Relaxed structures from a DFT study of the reaction Al(CH3)3(g) + NH2* → NH(Al(CH3)2)* + CH4(g) (exchange with a surface group; the two bonds swap partners) at a surface Ga atom on otherwise clean GaN(10-10)

They can include metastable forms and reference structures, such as a clean host or a free molecule. Learned potentials proposed many of the starting structures, and made any amorphous part.

A slab (Ga48H19N49), relaxed in r2SCAN+rVV10 with the first 48 atoms held:
116
Lattice="12.7076 0 0 0 10.3482 0 0 0 27.5" pbc="T T F"
H 0 4.658 6
H 3.177 4.658 6
H 6.354 4.658 6
H 9.531 4.658 6
H 0 9.832 6
H 3.177 9.832 6
H 6.354 9.832 6
H 9.531 9.832 6
H 0 2.281 6.529
H 3.177 2.281 6.529
H 6.354 2.281 6.529
H 9.531 2.281 6.529
H 0 7.455 6.529
H 3.177 7.455 6.529
H 6.354 7.455 6.529
H 9.531 7.455 6.529
Ga 0 0 7.483
Ga 3.177 0 7.483
Ga 6.354 0 7.483
Ga 9.531 0 7.483
N 0 1.949 7.483
N 3.177 1.949 7.483
N 6.354 1.949 7.483
N 9.531 1.949 7.483
Ga 0 5.174 7.483
Ga 3.177 5.174 7.483
Ga 6.354 5.174 7.483
Ga 9.531 5.174 7.483
N 0 7.123 7.483
N 3.177 7.123 7.483
N 6.354 7.123 7.483
N 9.531 7.123 7.483
Ga 1.589 2.587 8.4
Ga 4.765 2.587 8.4
Ga 7.942 2.587 8.4
Ga 11.119 2.587 8.4
N 1.589 4.536 8.4
N 4.765 4.536 8.4
N 7.942 4.536 8.4
N 11.119 4.536 8.4
Ga 1.589 7.761 8.4
Ga 4.765 7.761 8.4
Ga 7.942 7.761 8.4
Ga 11.119 7.761 8.4
N 1.589 9.71 8.4
N 4.765 9.71 8.4
N 7.942 9.71 8.4
N 11.119 9.71 8.4
N 1.594 1.93 10.22
N 4.766 1.923 10.21
N 7.935 1.931 10.224
N 11.121 1.927 10.225
Ga 1.587 5.128 10.244
Ga 4.766 5.139 10.232
Ga 7.943 5.128 10.244
Ga 11.12 5.13 10.25
N 1.588 7.094 10.221
N 4.766 7.1 10.22
N 7.942 7.094 10.221
N 11.119 7.096 10.222
Ga 1.587 10.315 10.244
Ga 4.765 10.311 10.243
Ga 7.943 10.316 10.244
Ga 11.12 10.309 10.246
Ga 0.009 2.583 11.116
Ga 3.195 2.569 11.132
Ga 6.331 2.57 11.138
Ga 9.527 2.584 11.11
Ga 0 7.762 11.108
Ga 3.174 7.769 11.098
Ga 6.356 7.77 11.099
Ga 9.531 7.761 11.107
N 0.003 4.521 11.169
N 3.19 4.517 11.158
N 6.34 4.518 11.163
N 9.527 4.522 11.17
N 0.001 9.697 11.163
N 3.176 9.697 11.157
N 6.354 9.7 11.161
N 9.53 9.697 11.163
N 0.01 1.908 13.012
N 3.195 1.925 12.97
N 6.331 1.929 12.993
N 9.531 1.908 13.003
Ga 3.139 5.124 13.022
Ga 6.39 5.127 13.026
N 0.002 7.074 12.998
N 3.179 7.069 12.992
N 6.352 7.072 12.995
N 9.528 7.076 12.999
Ga 0.004 5.125 13.096
Ga 9.53 5.128 13.096
Ga 0.001 10.31 13.09
Ga 3.169 10.334 13.076
Ga 6.357 10.335 13.082
Ga 9.531 10.309 13.087
Ga 7.925 2.711 13.633
Ga 11.124 2.722 13.641
Ga 1.59 7.9 13.63
Ga 4.764 7.92 13.598
Ga 7.941 7.906 13.63
Ga 11.12 7.897 13.635
Ga 1.622 2.705 13.663
N 1.599 4.511 13.897
N 4.767 4.497 13.869
N 7.933 4.51 13.901
N 11.12 4.514 13.898
N 1.592 9.688 13.884
N 4.763 9.698 13.873
N 7.938 9.694 13.888
N 11.119 9.687 13.889
Ga 4.749 2.535 13.993
H 4.75 4.811 14.84
N 4.476 2.043 15.755
H 4.592 1.046 15.904
H 5 2.533 16.468

A slab (AlC3Ga48H28N49), relaxed in r2SCAN+rVV10 with the first 48 atoms held:
129
Lattice="12.7076 0 0 0 10.3482 0 0 0 27.5" pbc="T T F"
H 0 4.658 6
H 3.177 4.658 6
H 6.354 4.658 6
H 9.531 4.658 6
H 0 9.832 6
H 3.177 9.832 6
H 6.354 9.832 6
H 9.531 9.832 6
H 0 2.281 6.529
H 3.177 2.281 6.529
H 6.354 2.281 6.529
H 9.531 2.281 6.529
H 0 7.455 6.529
H 3.177 7.455 6.529
H 6.354 7.455 6.529
H 9.531 7.455 6.529
Ga 0 0 7.483
Ga 3.177 0 7.483
Ga 6.354 0 7.483
Ga 9.531 0 7.483
N 0 1.949 7.483
N 3.177 1.949 7.483
N 6.354 1.949 7.483
N 9.531 1.949 7.483
Ga 0 5.174 7.483
Ga 3.177 5.174 7.483
Ga 6.354 5.174 7.483
Ga 9.531 5.174 7.483
N 0 7.123 7.483
N 3.177 7.123 7.483
N 6.354 7.123 7.483
N 9.531 7.123 7.483
Ga 1.589 2.587 8.4
Ga 4.765 2.587 8.4
Ga 7.942 2.587 8.4
Ga 11.119 2.587 8.4
N 1.589 4.536 8.4
N 4.765 4.536 8.4
N 7.942 4.536 8.4
N 11.119 4.536 8.4
Ga 1.589 7.761 8.4
Ga 4.765 7.761 8.4
Ga 7.942 7.761 8.4
Ga 11.119 7.761 8.4
N 1.589 9.71 8.4
N 4.765 9.71 8.4
N 7.942 9.71 8.4
N 11.119 9.71 8.4
N 1.595 1.926 10.216
N 4.754 1.929 10.218
N 7.937 1.93 10.221
N 11.131 1.929 10.222
Ga 1.584 5.124 10.244
Ga 4.76 5.135 10.232
Ga 7.946 5.129 10.243
N 1.59 7.093 10.22
N 4.767 7.098 10.219
N 7.941 7.095 10.223
N 11.118 7.094 10.219
Ga 1.584 10.317 10.243
Ga 4.76 10.321 10.238
Ga 7.947 10.315 10.242
Ga 11.124 10.316 10.247
Ga 11.125 5.126 10.251
Ga 0.029 2.58 11.149
Ga 6.332 2.574 11.115
Ga 9.539 2.583 11.098
Ga -0.001 7.759 11.107
Ga 3.174 7.764 11.096
Ga 6.354 7.766 11.094
Ga 9.534 7.761 11.105
Ga 3.164 2.571 11.164
N 0.003 4.521 11.164
N 3.191 4.518 11.156
N 6.341 4.521 11.165
N 9.526 4.522 11.171
N 0.001 9.694 11.165
N 3.179 9.695 11.157
N 6.351 9.698 11.159
N 9.53 9.697 11.166
N 0.02 1.918 12.999
N 3.164 1.936 12.995
N 6.349 1.925 12.981
N 9.534 1.906 12.991
Ga 3.103 5.108 13.019
Ga 6.39 5.138 13.022
N 3.189 7.066 12.989
N 6.347 7.083 13.002
N 9.528 7.08 13
N 12.704 7.067 12.989
Ga 0.027 5.105 13.096
Ga 9.541 5.131 13.096
Ga 0.005 10.329 13.087
Ga 3.156 10.343 13.054
Ga 6.363 10.324 13.057
Ga 9.538 10.31 13.089
Ga 7.946 2.725 13.601
Ga 11.141 2.717 13.618
Ga 1.586 7.883 13.619
Ga 4.754 7.93 13.603
Ga 7.945 7.91 13.628
Ga 11.129 7.9 13.629
Ga 4.746 2.549 13.858
N 1.599 4.514 13.909
N 4.766 4.486 13.872
N 7.931 4.518 13.904
N 11.122 4.509 13.896
N 1.596 9.67 13.881
N 4.761 9.718 13.9
N 7.936 9.701 13.897
N 11.124 9.69 13.9
Ga 1.587 2.633 13.995
H 4.747 4.797 14.843
H 4.763 0.762 15.439
N 4.782 1.77 15.682
C 1.539 1.845 15.846
H 2.256 1.019 15.996
H 0.602 1.303 16.004
H 5.717 1.926 16.058
H 3.009 4.704 16.304
H 1.521 2.618 16.633
Al 3.526 2.299 17.03
C 3.521 4.248 17.16
H 4.538 4.657 17.212
H 3.004 4.595 18.059
H 3.443 0.034 18.247
C 3.496 1.084 18.549
H 4.395 1.192 19.165
H 2.643 1.272 19.207

A slab (AlC3Ga48H28N49), relaxed in r2SCAN+rVV10 with the first 48 atoms held:
129
Lattice="12.7076 0 0 0 10.3482 0 0 0 27.5" pbc="T T F"
H 0 4.658 6
H 3.177 4.658 6
H 6.354 4.658 6
H 9.531 4.658 6
H 0 9.832 6
H 3.177 9.832 6
H 6.354 9.832 6
H 9.531 9.832 6
H 0 2.281 6.529
H 3.177 2.281 6.529
H 6.354 2.281 6.529
H 9.531 2.281 6.529
H 0 7.455 6.529
H 3.177 7.455 6.529
H 6.354 7.455 6.529
H 9.531 7.455 6.529
Ga 0 0 7.483
Ga 3.177 0 7.483
Ga 6.354 0 7.483
Ga 9.531 0 7.483
N 0 1.949 7.483
N 3.177 1.949 7.483
N 6.354 1.949 7.483
N 9.531 1.949 7.483
Ga 0 5.174 7.483
Ga 3.177 5.174 7.483
Ga 6.354 5.174 7.483
Ga 9.531 5.174 7.483
N 0 7.123 7.483
N 3.177 7.123 7.483
N 6.354 7.123 7.483
N 9.531 7.123 7.483
Ga 1.589 2.587 8.4
Ga 4.765 2.587 8.4
Ga 7.942 2.587 8.4
Ga 11.119 2.587 8.4
N 1.589 4.536 8.4
N 4.765 4.536 8.4
N 7.942 4.536 8.4
N 11.119 4.536 8.4
Ga 1.589 7.761 8.4
Ga 4.765 7.761 8.4
Ga 7.942 7.761 8.4
Ga 11.119 7.761 8.4
N 1.589 9.71 8.4
N 4.765 9.71 8.4
N 7.942 9.71 8.4
N 11.119 9.71 8.4
N 1.597 1.928 10.219
N 4.756 1.928 10.216
N 7.937 1.931 10.222
N 11.131 1.929 10.223
Ga 1.584 5.124 10.245
Ga 4.76 5.136 10.231
Ga 7.945 5.129 10.244
Ga 11.124 5.127 10.25
N 1.589 7.093 10.22
N 4.767 7.098 10.219
N 7.941 7.094 10.222
N 11.117 7.095 10.219
Ga 1.583 10.319 10.243
Ga 4.76 10.32 10.236
Ga 7.948 10.316 10.241
Ga 11.125 10.315 10.248
Ga 0.027 2.58 11.148
Ga 6.331 2.574 11.117
Ga 9.539 2.583 11.099
Ga 3.174 7.764 11.096
Ga 6.354 7.764 11.093
Ga 9.534 7.761 11.105
Ga 12.706 7.762 11.106
Ga 3.17 2.571 11.167
N 0.001 4.52 11.162
N 3.193 4.518 11.157
N 6.338 4.521 11.167
N 9.525 4.522 11.17
N 0.002 9.697 11.168
N 3.179 9.696 11.156
N 6.352 9.696 11.154
N 9.53 9.697 11.165
N 0.015 1.915 13.004
N 3.169 1.938 12.999
N 6.345 1.926 12.981
N 9.534 1.906 12.991
Ga 3.104 5.109 13.02
Ga 6.386 5.132 13.028
N 3.191 7.067 12.989
N 6.346 7.078 13.003
N 9.526 7.08 13
N 12.702 7.073 12.987
Ga 6.366 10.324 13.048
Ga 0.022 5.114 13.09
Ga 9.538 5.131 13.096
Ga 0.005 10.326 13.096
Ga 3.157 10.344 13.052
Ga 9.537 10.31 13.088
Ga 7.944 2.722 13.601
Ga 11.137 2.72 13.623
Ga 1.587 7.883 13.62
Ga 4.756 7.93 13.598
Ga 7.943 7.909 13.629
Ga 11.125 7.9 13.63
Ga 4.746 2.538 13.89
N 1.593 4.526 13.898
N 4.761 4.479 13.891
N 7.93 4.515 13.904
N 11.121 4.512 13.894
N 1.599 9.671 13.885
N 4.765 9.717 13.889
N 7.935 9.7 13.894
N 11.121 9.689 13.9
Ga 1.574 2.646 13.966
H 4.752 4.807 14.857
H 4.933 0.708 15.372
H 2.304 1.045 15.748
N 4.886 1.698 15.687
C 1.784 2.002 15.864
H 5.823 1.914 16.028
H 2.314 2.898 16.22
H 0.886 1.861 16.46
Al 3.685 1.833 17.188
H 3.954 4.405 17.326
H 3.355 9.658 17.481
C 3.974 3.573 18.039
C 3.513 0.154 18.159
H 4.947 3.612 18.541
H 4.407 10.278 18.75
H 3.222 3.798 18.8
H 2.67 0.165 18.857

A slab (AlC3Ga48H28N49), relaxed in r2SCAN+rVV10 with the first 48 atoms held:
129
Lattice="12.7076 0 0 0 10.3482 0 0 0 27.5" pbc="T T F"
H 0 4.658 6
H 3.177 4.658 6
H 6.354 4.658 6
H 9.531 4.658 6
H 0 9.832 6
H 3.177 9.832 6
H 6.354 9.832 6
H 9.531 9.832 6
H 0 2.281 6.529
H 3.177 2.281 6.529
H 6.354 2.281 6.529
H 9.531 2.281 6.529
H 0 7.455 6.529
H 3.177 7.455 6.529
H 6.354 7.455 6.529
H 9.531 7.455 6.529
Ga 0 0 7.483
Ga 3.177 0 7.483
Ga 6.354 0 7.483
Ga 9.531 0 7.483
N 0 1.949 7.483
N 3.177 1.949 7.483
N 6.354 1.949 7.483
N 9.531 1.949 7.483
Ga 0 5.174 7.483
Ga 3.177 5.174 7.483
Ga 6.354 5.174 7.483
Ga 9.531 5.174 7.483
N 0 7.123 7.483
N 3.177 7.123 7.483
N 6.354 7.123 7.483
N 9.531 7.123 7.483
Ga 1.589 2.587 8.4
Ga 4.765 2.587 8.4
Ga 7.942 2.587 8.4
Ga 11.119 2.587 8.4
N 1.589 4.536 8.4
N 4.765 4.536 8.4
N 7.942 4.536 8.4
N 11.119 4.536 8.4
Ga 1.589 7.761 8.4
Ga 4.765 7.761 8.4
Ga 7.942 7.761 8.4
Ga 11.119 7.761 8.4
N 1.589 9.71 8.4
N 4.765 9.71 8.4
N 7.942 9.71 8.4
N 11.119 9.71 8.4
N 1.597 1.928 10.22
N 4.755 1.928 10.216
N 7.936 1.931 10.222
N 11.131 1.929 10.223
Ga 1.584 5.124 10.245
Ga 4.76 5.136 10.231
Ga 7.945 5.128 10.244
Ga 11.123 5.127 10.25
N 1.589 7.093 10.22
N 4.766 7.098 10.219
N 7.941 7.094 10.222
N 11.118 7.095 10.22
Ga 1.584 10.319 10.243
Ga 4.76 10.32 10.236
Ga 7.949 10.315 10.24
Ga 11.126 10.315 10.248
Ga 0.027 2.581 11.148
Ga 6.33 2.574 11.117
Ga 9.539 2.583 11.099
Ga -0.001 7.762 11.107
Ga 3.174 7.764 11.096
Ga 6.354 7.763 11.094
Ga 9.534 7.761 11.105
Ga 3.171 2.571 11.167
N 0.001 4.521 11.162
N 3.193 4.518 11.157
N 6.338 4.521 11.167
N 9.525 4.522 11.17
N 0.003 9.697 11.168
N 3.179 9.696 11.156
N 6.353 9.695 11.151
N 9.531 9.697 11.165
N 0.014 1.916 13.005
N 3.168 1.938 12.999
N 6.344 1.926 12.98
N 9.533 1.906 12.991
Ga 3.105 5.109 13.02
Ga 6.385 5.13 13.028
N 3.191 7.067 12.989
N 6.347 7.076 13.002
N 9.527 7.08 13
N 12.703 7.074 12.988
Ga 6.368 10.324 13.043
Ga 0.021 5.115 13.09
Ga 9.537 5.131 13.096
Ga 0.006 10.326 13.096
Ga 3.158 10.344 13.051
Ga 9.538 10.31 13.088
Ga 7.943 2.721 13.602
Ga 11.135 2.72 13.623
Ga 1.588 7.883 13.623
Ga 4.758 7.928 13.599
Ga 7.943 7.907 13.629
Ga 11.126 7.9 13.631
Ga 4.745 2.533 13.893
N 1.592 4.529 13.899
N 4.76 4.476 13.893
N 7.929 4.514 13.904
N 11.12 4.512 13.893
N 1.601 9.672 13.887
N 4.767 9.716 13.883
N 7.935 9.699 13.892
N 11.122 9.689 13.899
Ga 1.572 2.651 13.964
H 4.751 4.807 14.858
H 4.993 0.703 15.353
H 2.25 1.008 15.691
N 4.886 1.683 15.685
C 1.792 1.991 15.856
H 5.796 1.945 16.064
H 2.384 2.849 16.199
H 0.898 1.894 16.467
H 3.292 9.434 17.01
Al 3.64 1.612 17.162
H 3.914 4.123 17.742
C 3.48 10.135 17.83
C 3.909 3.181 18.3
H 4.396 9.807 18.333
H 2.665 10.018 18.549
H 4.865 3.125 18.833
H 3.134 3.275 19.066

A slab (AlC2Ga48H24N49), relaxed in r2SCAN+rVV10 with the first 48 atoms held:
124
Lattice="12.7076 0 0 0 10.3482 0 0 0 27.5" pbc="T T F"
H 0 4.658 6
H 3.177 4.658 6
H 6.354 4.658 6
H 9.531 4.658 6
H 0 9.832 6
H 3.177 9.832 6
H 6.354 9.832 6
H 9.531 9.832 6
H 0 2.281 6.529
H 3.177 2.281 6.529
H 6.354 2.281 6.529
H 9.531 2.281 6.529
H 0 7.455 6.529
H 3.177 7.455 6.529
H 6.354 7.455 6.529
H 9.531 7.455 6.529
Ga 0 0 7.483
Ga 3.177 0 7.483
Ga 6.354 0 7.483
Ga 9.531 0 7.483
N 0 1.949 7.483
N 3.177 1.949 7.483
N 6.354 1.949 7.483
N 9.531 1.949 7.483
Ga 0 5.174 7.483
Ga 3.177 5.174 7.483
Ga 6.354 5.174 7.483
Ga 9.531 5.174 7.483
N 0 7.123 7.483
N 3.177 7.123 7.483
N 6.354 7.123 7.483
N 9.531 7.123 7.483
Ga 1.589 2.587 8.4
Ga 4.765 2.587 8.4
Ga 7.942 2.587 8.4
Ga 11.119 2.587 8.4
N 1.589 4.536 8.4
N 4.765 4.536 8.4
N 7.942 4.536 8.4
N 11.119 4.536 8.4
Ga 1.589 7.761 8.4
Ga 4.765 7.761 8.4
Ga 7.942 7.761 8.4
Ga 11.119 7.761 8.4
N 1.589 9.71 8.4
N 4.765 9.71 8.4
N 7.942 9.71 8.4
N 11.119 9.71 8.4
N 1.609 1.927 10.229
N 4.765 1.931 10.207
N 7.948 1.928 10.21
N 11.135 1.928 10.229
Ga 1.588 5.121 10.247
Ga 4.764 5.139 10.231
Ga 7.947 5.133 10.243
N 1.587 7.091 10.223
N 4.765 7.1 10.218
N 7.933 7.1 10.227
N 11.111 7.091 10.219
Ga 1.581 10.316 10.237
Ga 4.771 10.326 10.231
Ga 11.108 10.313 10.242
Ga 11.124 5.122 10.252
Ga 7.932 10.315 10.253
Ga 0.03 2.574 11.144
Ga 6.345 2.585 11.104
Ga 9.538 2.581 11.107
Ga 3.176 7.755 11.096
Ga 6.346 7.77 11.107
Ga 9.527 7.761 11.109
Ga 12.699 7.754 11.104
N 3.189 9.689 11.137
N 12.696 9.691 11.142
Ga 3.202 2.578 11.165
N 0.007 4.511 11.168
N 3.194 4.523 11.163
N 6.342 4.535 11.16
N 9.529 4.52 11.167
N 6.331 9.7 11.194
N 9.519 9.696 11.167
N 6.378 1.937 12.916
Ga 3.133 0.003 12.989
N 0.037 1.898 13.031
N 3.238 1.938 13.004
N 9.545 1.902 13
Ga 3.137 5.095 13.038
Ga 6.386 5.141 13.028
N 12.687 7.039 12.985
N 3.195 7.058 12.996
N 6.323 7.103 13.02
N 9.513 7.075 13.002
Ga 6.345 0.018 13.101
Ga 0.017 5.087 13.101
Ga 9.537 5.124 13.095
Ga 9.517 10.307 13.094
Ga 12.682 10.3 13.058
Ga 7.942 2.722 13.61
Ga 11.142 2.704 13.648
Ga 1.573 7.841 13.597
Ga 4.737 7.931 13.649
Ga 7.935 7.91 13.642
Ga 11.115 7.881 13.635
Ga 1.648 2.641 13.837
N 1.578 9.624 13.758
N 1.605 4.487 13.916
N 4.775 4.499 13.876
N 7.933 4.519 13.888
N 11.12 4.498 13.895
N 7.915 9.698 13.903
N 11.107 9.673 13.883
Ga 4.854 2.543 13.998
N 4.695 9.749 13.988
H 4.78 4.788 14.856
H 1.731 0.846 15.147
N 5.225 1.85 15.68
Al 4.276 0.296 15.804
H 2.72 2.319 15.778
C 2.438 1.257 15.88
H 6.222 1.895 15.876
H 1.921 1.2 16.844
H 3.915 8.311 16.817
H 5.606 8.79 16.984
C 4.575 9.157 17.055
H 4.395 9.392 18.108
